Relaxed structures: Cmcm FeAl6(001) on P3121 GeO2(10-11)

3 cells of FeAl6(001) on 2 of GeO2(10-11), with [100] along [2-1-1-3]; the film is strained by +3.0% and −4.1% in the plane and +1.3% along its normal. The learned potential PET-MAD placed the film on the substrate, for up to three pairs of terminations. DFT then relaxed up to 6 Å on each side of the interface, with the rest of the substrate held and the rest of the film rigid, and the same atoms of each slab alone.

The interface (54 Al, 9 Fe, 36 Ge and 72 O atoms), relaxed in r2SCAN+rVV10:
171
Lattice="2.4638 7.081 0 -9.855 0 0 0 0 46.08" pbc="T T F"
O -8.331 1.927 6.632
O -3.404 1.927 6.632
O -5.373 4.033 7.341
O -0.445 4.033 7.341
Ge -4.323 2.662 7.782
Ge 0.605 2.662 7.782
O -7.535 5.785 7.927
O -2.608 5.785 7.927
Ge -5.93 5.257 8.379
Ge -1.002 5.257 8.379
O -5.106 6.808 8.477
O -0.179 6.808 8.477
Ge -3.435 7.062 8.73
Ge 1.492 7.062 8.73
O -5.464 1.62 8.787
O -0.537 1.62 8.787
O -8.453 3.348 9.268
O -3.525 3.348 9.268
O -5.96 4.797 10.089
O -1.032 4.797 10.089
O -3.124 6.716 10.684
O 1.804 6.716 10.684
Ge -8.699 2.746 10.861
Ge -3.771 2.746 10.861
O -7.851 1.218 11.16
O -2.924 1.218 11.16
Ge -7.048 5.279 11.323
Ge -2.12 5.279 11.323
O -5.352 2.464 11.547
O -0.425 2.464 11.547
Ge -6.237 1 11.749
Ge -1.309 1 11.749
O -8.129 4.053 11.893
O -3.201 4.053 11.893
O -6.095 5.784 12.68
O -1.168 5.784 12.68
O -6.095 0.464 13.391
O -1.168 0.464 13.391
O -8.129 2.195 14.178
O -3.201 2.195 14.178
Ge -6.291 5.299 14.353
Ge -1.364 5.299 14.353
O -5.486 3.769 14.642
O -0.559 3.769 14.642
Ge -7.128 0.869 14.738
Ge -2.2 0.869 14.738
O -7.95 5.05 14.834
O -3.022 5.05 14.834
Ge -3.827 3.521 15.123
Ge 1.1 3.521 15.123
O -5.665 6.625 15.298
O -0.737 6.625 15.298
O -6.095 1.275 16.085
O -1.168 1.275 16.085
O -8.559 3.035 16.796
O -3.632 3.035 16.796
O -5.665 4.766 17.583
O -0.737 4.766 17.583
Ge -6.291 0.789 17.758
Ge -1.364 0.789 17.758
O -3.022 6.341 18.047
O 1.905 6.341 18.047
Ge -4.664 3.441 18.143
Ge 0.264 3.441 18.143
O -7.95 0.541 18.239
O -3.022 0.541 18.239
Ge -6.291 6.092 18.529
Ge -1.364 6.092 18.529
O -5.665 2.115 18.703
O -0.737 2.115 18.703
O -3.632 3.846 19.49
O 1.296 3.846 19.49
O -6.095 5.607 20.202
O -1.168 5.607 20.202
O -0.697 0.234 20.994
O -5.74 0.236 21.055
Ge -3.841 3.339 21.146
Ge 1.059 3.376 21.158
O -8.012 1.847 21.528
O -3.051 1.809 21.483
O -5.523 3.127 21.533
Ge -2.254 5.976 21.522
O -0.6 3.111 21.645
Ge -7.104 5.978 21.574
Ge -6.329 1.628 21.924
Ge -1.374 1.557 21.904
O -3.208 4.643 22.114
O -8.133 4.671 22.118
O -6.014 6.248 22.928
O -1.256 6.409 22.893
O -1.175 0.991 23.546
O -6.096 1.419 23.643
Ge -1.001 5.798 24.477
O 0.262 4.651 24.737
Ge -6.069 6.041 24.657
O -2.713 3.065 24.826
Ge -1.887 1.546 25.04
Ge -6.875 1.885 25.132
O -8.145 0.665 25.272
O -5.085 4.83 25.418
O -3.048 0.215 25.456
O -7.517 6.223 25.687
O -7.369 3.51 25.758
O -2.256 5.552 25.76
O -0.725 1.766 26.283
O -5.554 1.88 26.293
Ge -3.015 3.911 26.409
Ge 1.11 4.894 26.364
Al -9.278 0.705 26.794
Al -5.659 3.725 26.767
Al -1.264 6.482 27.111
Al -5.622 1.283 28.116
Fe -3.744 3.33 28.402
Fe 0.366 5.346 28.441
Al -8.195 3.171 28.556
Al -1.355 3.646 28.587
Al -4.102 5.862 28.574
Fe -7.947 0.698 28.711
Al -2.442 1.183 28.722
Al -7.158 5.915 28.734
Al -5.72 3.774 29.527
Al 0.002 1.458 29.717
Al -1.538 6.204 29.688
Al -7.219 1.842 30.721
Al -4.18 1.822 30.667
Al 0.066 4.12 30.738
Al -3.19 4.258 30.673
Al 0.951 6.562 30.713
Al -5.686 6.506 30.786
Al -7.252 4.483 31.549
Al -1.576 2.163 31.572
Al -3.169 6.859 31.582
Al 0.002 0.031 32.893
Al -3.17 0.25 32.892
Fe -7.489 0.543 32.896
Al -5.747 2.391 32.893
Al -8.919 2.61 32.892
Fe -3.383 2.903 32.896
Al -1.64 4.751 32.893
Al -4.813 4.97 32.892
Fe 0.723 5.263 32.896
Al -1.554 2.156 34.196
Al -7.303 4.517 34.196
Al -3.196 6.877 34.196
Al -4.051 1.779 35.071
Al -7.346 1.88 35.078
Al 0.056 4.139 35.071
Al -3.24 4.24 35.078
Al -5.693 6.5 35.071
Al 0.866 6.6 35.078
Al 0.009 1.471 36.078
Al -5.739 3.831 36.078
Al -1.633 6.192 36.078
Fe -7.974 0.705 37.218
Al -5.606 1.222 37.159
Fe -3.867 3.065 37.218
Al -1.5 3.582 37.159
Fe 0.239 5.425 37.218
Al -7.248 5.943 37.159
Al -2.449 0.98 37.395
Al -8.198 3.34 37.395
Al -4.092 5.701 37.395
Al 0.001 1.49 38.779
Al -5.748 3.85 38.779
Al -1.642 6.211 38.779
Al -7.094 1.633 39.388
Al -2.988 3.993 39.388
Al 1.118 6.354 39.388
Al -4.218 1.712 39.462
Al -0.112 4.072 39.462
Al -5.86 6.433 39.462

The strained slab of Cmcm FeAl6(001) alone (54 Al and 9 Fe atoms), relaxed in r2SCAN+rVV10:
63
Lattice="2.4638 7.081 0 -9.855 0 0 0 0 25.6" pbc="T T F"
Al 0.146 1.457 6.658
Al -5.603 3.819 6.659
Al -1.497 6.178 6.659
Al -5.543 1.292 7.828
Al -1.437 3.652 7.828
Al -7.185 6.013 7.827
Al -2.385 1.075 7.87
Al -8.133 3.436 7.87
Al -4.027 5.797 7.87
Fe -7.928 0.773 8.11
Fe -3.822 3.133 8.11
Fe 0.284 5.494 8.11
Al 0.083 1.546 9.28
Al -5.665 3.906 9.281
Al -1.559 6.266 9.281
Al -7.229 1.884 10.146
Al -3.122 4.244 10.146
Al 0.983 6.605 10.146
Al -4.11 1.819 10.161
Al -0.004 4.18 10.161
Al -5.753 6.54 10.161
Al -1.569 2.15 11.053
Al -7.318 4.511 11.053
Al -3.212 6.871 11.053
Al -0.008 0.043 12.36
Al -3.181 0.262 12.36
Fe -7.5 0.555 12.363
Al -5.757 2.403 12.36
Al -8.929 2.622 12.36
Fe -3.393 2.915 12.363
Al -1.651 4.763 12.36
Al -4.823 4.982 12.36
Fe 0.713 5.275 12.363
Al -1.564 2.168 13.664
Al -7.313 4.528 13.664
Al -3.207 6.889 13.664
Al -4.061 1.791 14.538
Al -7.356 1.892 14.545
Al 0.045 4.151 14.538
Al -3.25 4.252 14.545
Al -5.703 6.512 14.538
Al 0.856 6.612 14.545
Al -0.001 1.483 15.545
Al -5.75 3.843 15.545
Al -1.643 6.204 15.545
Al -5.616 1.234 16.626
Al -1.51 3.594 16.626
Al -7.259 5.955 16.626
Fe -7.984 0.716 16.685
Fe -3.878 3.077 16.685
Fe 0.228 5.437 16.685
Al -2.459 0.992 16.862
Al -8.208 3.352 16.862
Al -4.102 5.713 16.862
Al -0.009 1.502 18.246
Al -5.758 3.862 18.246
Al -1.652 6.223 18.246
Al -7.104 1.645 18.855
Al -4.228 1.724 18.929
Al -2.998 4.005 18.855
Al -0.122 4.084 18.929
Al -5.871 6.444 18.929
Al 1.108 6.365 18.855

The interface (54 Al, 9 Fe, 36 Ge and 72 O atoms), relaxed in r2SCAN+rVV10:
171
Lattice="2.4638 7.081 0 -9.855 0 0 0 0 46.08" pbc="T T F"
O -8.331 1.927 6.74
O -3.404 1.927 6.74
O -5.373 4.033 7.449
O -0.445 4.033 7.449
Ge -4.323 2.662 7.891
Ge 0.605 2.662 7.891
O -7.535 5.785 8.036
O -2.608 5.785 8.036
Ge -5.93 5.257 8.487
Ge -1.002 5.257 8.487
O -5.106 6.808 8.585
O -0.179 6.808 8.585
Ge -3.435 7.062 8.839
Ge 1.492 7.062 8.839
O -5.464 1.62 8.896
O -0.537 1.62 8.896
O -8.453 3.348 9.376
O -3.525 3.348 9.376
O -5.96 4.797 10.197
O -1.032 4.797 10.197
O -3.124 6.716 10.793
O 1.804 6.716 10.793
Ge -8.699 2.746 10.969
Ge -3.771 2.746 10.969
O -7.851 1.218 11.269
O -2.924 1.218 11.269
Ge -7.048 5.279 11.431
Ge -2.12 5.279 11.431
O -5.352 2.464 11.656
O -0.425 2.464 11.656
Ge -6.237 1 11.858
Ge -1.309 1 11.858
O -8.129 4.053 12.001
O -3.201 4.053 12.001
O -6.095 5.784 12.788
O -1.168 5.784 12.788
O -6.095 0.464 13.499
O -1.168 0.464 13.499
O -8.129 2.195 14.286
O -3.201 2.195 14.286
Ge -6.291 5.299 14.461
Ge -1.364 5.299 14.461
Ge -7.128 0.869 14.847
Ge -2.2 0.869 14.847
O -5.486 3.769 14.751
O -0.559 3.769 14.751
O -7.95 5.05 14.942
O -3.022 5.05 14.942
Ge -3.827 3.521 15.232
Ge 1.1 3.521 15.232
O -5.665 6.625 15.407
O -0.737 6.625 15.407
O -6.095 1.275 16.194
O -1.168 1.275 16.194
O -8.559 3.035 16.905
O -3.632 3.035 16.905
O -5.665 4.766 17.692
O -0.737 4.766 17.692
Ge -6.291 0.789 17.867
Ge -1.364 0.789 17.867
O -3.022 6.341 18.156
O 1.905 6.341 18.156
O -7.95 0.541 18.348
O -3.022 0.541 18.348
Ge -4.664 3.441 18.252
Ge 0.264 3.441 18.252
Ge -6.291 6.092 18.637
Ge -1.364 6.092 18.637
O -5.665 2.115 18.812
O -0.737 2.115 18.812
O -3.632 3.846 19.599
O 1.296 3.846 19.599
O -6.095 5.607 20.31
O -1.168 5.607 20.31
O -5.666 0.301 21.119
O -0.762 0.282 21.1
Ge -3.831 3.38 21.283
Ge 1.09 3.371 21.281
O -7.956 1.859 21.636
O -3.025 1.857 21.593
Ge -7.155 6.031 21.623
Ge -2.21 6.04 21.637
O -5.486 3.12 21.772
O -0.557 3.107 21.79
Ge -6.295 1.605 22.097
Ge -1.376 1.587 22.086
O -8.117 4.696 22.205
O -3.215 4.729 22.193
O -1.146 6.429 22.968
O -6.128 6.454 22.97
O -1.209 1.029 23.753
O -6.111 1.057 23.758
O -3.097 2.959 24.498
Ge -6.309 5.68 24.516
Ge -1.463 5.934 24.603
O -5.352 4.265 24.746
O -8.034 2.732 25.044
Ge -2.153 1.642 25.086
O -0.708 4.501 25.119
O -3.135 5.844 25.11
Ge -7.088 1.321 25.176
O -7.872 5.469 25.203
O -3.423 0.379 25.561
O -5.685 6.984 25.646
Ge -3.801 4.189 25.656
Ge -8.002 4.043 26.412
O -1.145 2.102 26.476
O -6.085 1.409 26.658
Al -0.652 3.91 26.786
Al -4.578 0.499 27.047
Al -6.406 6.712 27.413
Al -3.423 3.645 28.14
Al -0.558 1.536 28.227
Al -7.148 1.519 28.361
Al -6.279 4.14 28.361
Al 0.967 6.164 28.421
Al -1.751 5.567 28.495
Al -4.43 5.992 29.018
Al 0.91 3.593 29.128
Al -3.2 1.178 29.171
Fe -6.984 2.863 30.434
Al -1.511 3.116 30.409
Fe -1.239 0.542 30.509
Al -5.549 0.755 30.501
Al -4.619 3.388 30.533
Al -7.229 5.525 30.499
Al -8.74 1.031 30.567
Fe -2.843 5.174 30.619
Al -0.461 5.694 30.713
Al -4.753 5.975 31.703
Al -3.078 1.242 31.783
Al 1.047 3.595 31.774
Al -7.182 1.533 32.695
Al -0.555 1.655 32.696
Al -3.091 3.9 32.719
Al -6.296 3.992 32.695
Al 1.047 6.278 32.745
Al -2.223 6.351 32.73
Al -4.666 1.917 33.609
Al -0.559 4.278 33.609
Al -6.308 6.638 33.609
Al -6.299 0.017 34.894
Fe -0.755 0.311 34.865
Al -8.863 2.148 34.913
Al -2.192 2.377 34.894
Fe -6.504 2.672 34.865
Al -4.757 4.508 34.913
Al -7.941 4.737 34.894
Fe -2.397 5.032 34.865
Al -0.65 6.868 34.913
Al -4.678 1.914 36.25
Al -0.572 4.274 36.25
Al -6.321 6.634 36.25
Al -7.223 1.569 37.063
Al -0.568 1.641 37.057
Al -3.116 3.929 37.063
Al -6.316 4.001 37.057
Al 0.99 6.29 37.063
Al -2.21 6.361 37.057
Al -3.114 1.266 38.205
Al 0.992 3.627 38.205
Al -4.756 5.987 38.205
Fe -1.121 0.496 39.059
Fe -6.87 2.856 39.059
Fe -2.764 5.217 39.059
Al -5.654 0.723 39.334
Al -1.548 3.083 39.334
Al -7.296 5.443 39.334
Al -8.704 1.224 39.394
Al -4.598 3.585 39.394
Al -0.491 5.945 39.394

The strained slab of Cmcm FeAl6(001) alone (54 Al and 9 Fe atoms), relaxed in r2SCAN+rVV10:
63
Lattice="2.4638 7.081 0 -9.855 0 0 0 0 25.6" pbc="T T F"
Al -4.806 1.808 6.532
Al -0.958 4.258 7.226
Al -6.66 6.546 7.178
Al -3.434 3.847 7.734
Al -7.235 1.417 7.807
Al -0.577 1.654 7.839
Al 0.689 6.266 7.757
Al -2.319 6.469 7.831
Al -6.209 3.872 7.879
Al -3.172 1.312 8.692
Al 1.071 3.59 8.693
Al -4.742 5.945 8.795
Fe -1.253 0.476 9.998
Al -1.464 3.129 10.028
Al -7.216 5.478 10.026
Al -5.569 0.778 10.083
Al -8.739 1.014 10.052
Fe -6.999 2.835 10.087
Al -4.628 3.353 10.123
Fe -2.878 5.192 10.074
Al -0.531 5.723 10.068
Al -3.075 1.238 11.317
Al 1.01 3.607 11.325
Al -4.698 5.946 11.388
Al -0.55 1.59 12.229
Al 0.98 6.229 12.241
Al -2.174 6.311 12.24
Al -7.242 1.509 12.257
Al -3.107 3.859 12.253
Al -6.315 3.951 12.253
Al -4.701 1.864 13.152
Al -0.594 4.224 13.152
Al -6.343 6.584 13.152
Fe -0.79 0.257 14.409
Al -2.227 2.323 14.438
Fe -6.538 2.618 14.409
Al -7.976 4.683 14.438
Fe -2.432 4.978 14.409
Al -3.87 7.044 14.438
Al -8.898 2.094 14.456
Al -4.791 4.454 14.456
Al -0.685 6.814 14.456
Al -4.713 1.86 15.794
Al -0.607 4.22 15.794
Al -6.356 6.58 15.794
Al -7.257 1.515 16.606
Al -0.603 1.587 16.6
Al -6.351 3.947 16.6
Al -3.151 3.875 16.606
Al 0.955 6.236 16.606
Al -2.245 6.307 16.6
Al -3.149 1.213 17.749
Al 0.957 3.573 17.749
Al -4.791 5.933 17.749
Fe -1.156 0.442 18.602
Fe -6.905 2.802 18.602
Fe -2.799 5.163 18.602
Al -5.689 0.669 18.877
Al -8.739 1.17 18.937
Al -1.582 3.029 18.877
Al -4.632 3.531 18.937
Al -7.331 5.389 18.877
Al -0.526 5.891 18.937

The interface (54 Al, 9 Fe, 36 Ge and 72 O atoms), relaxed in r2SCAN+rVV10:
171
Lattice="2.4638 7.081 0 -9.855 0 0 0 0 46.08" pbc="T T F"
O -8.331 1.927 6.507
O -3.404 1.927 6.507
O -5.373 4.033 7.216
O -0.445 4.033 7.216
Ge -4.323 2.662 7.658
Ge 0.605 2.662 7.658
O -7.535 5.785 7.803
O -2.608 5.785 7.803
Ge -5.93 5.257 8.254
Ge -1.002 5.257 8.254
O -5.106 6.808 8.352
O -0.179 6.808 8.352
Ge -3.435 7.062 8.606
Ge 1.492 7.062 8.606
O -5.464 1.62 8.663
O -0.537 1.62 8.663
O -8.453 3.348 9.143
O -3.525 3.348 9.143
O -5.96 4.797 9.964
O -1.032 4.797 9.964
O -3.124 6.716 10.56
O 1.804 6.716 10.56
Ge -8.699 2.746 10.736
Ge -3.771 2.746 10.736
O -7.851 1.218 11.036
O -2.924 1.218 11.036
Ge -7.048 5.279 11.198
Ge -2.12 5.279 11.198
O -5.352 2.464 11.422
O -0.425 2.464 11.422
Ge -6.237 1 11.624
Ge -1.309 1 11.624
O -8.129 4.053 11.768
O -3.201 4.053 11.768
O -6.095 5.784 12.555
O -1.168 5.784 12.555
O -6.095 0.464 13.266
O -1.168 0.464 13.266
O -8.129 2.195 14.053
O -3.201 2.195 14.053
Ge -6.291 5.299 14.228
Ge -1.364 5.299 14.228
O -5.486 3.769 14.517
O -0.559 3.769 14.517
Ge -7.128 0.869 14.613
Ge -2.2 0.869 14.613
O -7.95 5.05 14.709
O -3.022 5.05 14.709
Ge -3.827 3.521 14.999
Ge 1.1 3.521 14.999
O -5.665 6.625 15.173
O -0.737 6.625 15.173
O -6.095 1.275 15.96
O -1.168 1.275 15.96
O -8.559 3.035 16.672
O -3.632 3.035 16.672
O -5.665 4.766 17.459
O -0.737 4.766 17.459
Ge -6.291 0.789 17.633
Ge -1.364 0.789 17.633
O -3.022 6.341 17.923
O 1.905 6.341 17.923
Ge -4.664 3.441 18.019
Ge 0.264 3.441 18.019
O -7.95 0.541 18.114
O -3.022 0.541 18.114
Ge -6.291 6.092 18.404
Ge -1.364 6.092 18.404
O -5.665 2.115 18.579
O -0.737 2.115 18.579
O -3.632 3.846 19.366
O 1.296 3.846 19.366
O -6.095 5.607 20.077
O -1.168 5.607 20.077
O -5.728 0.253 20.844
O -0.701 0.243 20.96
Ge -3.829 3.347 21.036
Ge 1.081 3.339 21.028
O -3.028 1.808 21.28
O -7.974 1.817 21.362
Ge -7.109 5.963 21.445
Ge -2.235 6.028 21.393
O -5.489 3.1 21.523
O -0.577 3.094 21.492
Ge -6.306 1.581 21.813
Ge -1.388 1.585 21.826
O -8.144 4.661 21.951
O -3.172 4.667 21.959
O -6.032 6.22 22.816
O -1.347 6.549 22.807
O -6.164 1.103 23.508
O -1.295 1.195 23.542
O -3.628 2.787 24.163
O -8.088 2.98 24.296
O -0.73 4.331 24.444
Ge -1.62 5.819 24.379
Ge -6.539 5.935 24.463
O 1.618 5.724 24.608
Ge -2.511 1.565 24.729
Ge -7.213 1.582 24.803
O -3.281 5.576 24.845
O -8.39 0.297 25.328
Ge 0.859 4.196 25.3
O -3.437 0.112 25.428
Ge -3.929 4.023 25.528
O -5.741 4.682 25.483
O -1.799 2.078 26.274
O -6.494 1.397 26.426
Al -7.958 0.498 27.27
Al -6.181 4.809 27.424
Al -1.074 7.001 27.39
Al -0.251 2.291 27.462
Al -3.131 2.685 27.534
Al 0.816 4.807 27.68
Al -5.868 2.267 27.984
Al -1.783 4.67 28.267
Al 2.082 6.913 28.313
Al -3.288 6.749 29.337
Fe -4.011 1.392 29.357
Fe -5.646 6.23 29.414
Al -4.271 4.168 29.473
Al -8.349 1.749 29.565
Al -1.645 1.92 29.697
Fe 0.071 3.745 29.671
Al -7.412 4.275 29.675
Al -0.108 6.405 29.797
Al -5.858 2.203 30.671
Al -1.781 4.52 30.852
Al -7.431 6.872 30.884
Al -4.34 0.127 31.712
Al -7.38 0.188 31.668
Al -3.398 2.561 31.711
Al -5.875 4.805 31.74
Al -0.155 2.448 31.793
Al 0.78 4.874 31.786
Al -1.754 0.472 32.616
Al -7.503 2.832 32.616
Al -3.397 5.193 32.616
Al -5.944 0.705 33.919
Al -9.117 0.924 33.918
Fe -3.58 1.217 33.922
Al -1.838 3.065 33.919
Al -5.01 3.284 33.918
Fe 0.526 3.577 33.922
Al -7.587 5.425 33.919
Al -0.904 5.644 33.918
Fe -5.223 5.937 33.922
Al -1.758 0.469 35.22
Al -7.506 2.829 35.22
Al -3.4 5.19 35.22
Al -4.286 0.116 36.106
Al -7.432 0.189 36.113
Al -3.326 2.549 36.113
Al -0.18 2.476 36.106
Al -5.928 4.836 36.106
Al 0.78 4.91 36.113
Al -5.854 2.193 36.994
Al -1.748 4.554 36.994
Al 2.358 6.914 36.994
Fe -3.997 1.435 38.164
Fe 0.109 3.795 38.164
Fe -5.64 6.155 38.164
Al -8.316 1.724 38.379
Al -4.21 4.085 38.379
Al -0.104 6.445 38.379
Al -1.592 1.949 38.455
Al -7.341 4.309 38.455
Al -3.234 6.669 38.455
Al -5.767 2.119 39.608
Al -1.661 4.479 39.608
Al -7.41 6.839 39.608

The strained slab of Cmcm FeAl6(001) alone (54 Al and 9 Fe atoms), relaxed in r2SCAN+rVV10:
63
Lattice="2.4638 7.081 0 -9.855 0 0 0 0 25.6" pbc="T T F"
Al -4.379 0.016 6.63
Al -0.273 2.376 6.63
Al -6.022 4.737 6.63
Al -3.195 2.312 6.722
Al 0.911 4.672 6.722
Al -4.838 7.032 6.722
Al -5.906 2.14 7.349
Al -1.8 4.5 7.349
Al 2.306 6.861 7.349
Al -8.372 1.625 8.705
Al -4.266 3.985 8.705
Al -0.16 6.346 8.705
Fe -4.027 1.346 8.946
Al -1.664 1.894 8.906
Fe 0.08 3.707 8.946
Al -7.413 4.254 8.906
Fe -5.669 6.067 8.946
Al -3.307 6.614 8.906
Al -5.912 2.124 10.06
Al -1.806 4.485 10.06
Al 2.3 6.845 10.06
Al -4.237 0.061 11.058
Al -7.509 0.168 11.053
Al -0.13 2.421 11.058
Al -3.403 2.529 11.053
Al -5.879 4.781 11.058
Al 0.703 4.889 11.053
Al -1.736 0.447 11.939
Al -7.485 2.807 11.939
Al -3.378 5.167 11.939
Al -5.925 0.679 13.242
Al -9.098 0.898 13.241
Fe -3.562 1.191 13.245
Al -1.819 3.04 13.242
Al -4.992 3.259 13.241
Fe 0.545 3.552 13.245
Al -7.568 5.4 13.242
Al -0.885 5.619 13.241
Fe -5.204 5.912 13.245
Al -1.739 0.444 14.543
Al -7.488 2.804 14.543
Al -3.381 5.164 14.543
Al -4.267 0.09 15.429
Al -7.413 0.163 15.436
Al -3.307 2.524 15.436
Al -0.161 2.451 15.429
Al -5.91 4.811 15.429
Al 0.799 4.884 15.436
Al -5.836 2.168 16.317
Al -1.73 4.528 16.317
Al 2.377 6.889 16.317
Fe -3.979 1.409 17.487
Fe 0.127 3.77 17.487
Fe -5.621 6.13 17.487
Al -8.298 1.699 17.702
Al -4.191 4.059 17.702
Al -0.085 6.42 17.702
Al -1.573 1.923 17.778
Al -7.322 4.284 17.778
Al -3.216 6.644 17.778
Al -5.748 2.093 18.931
Al -1.642 4.454 18.931
Al -7.391 6.814 18.931
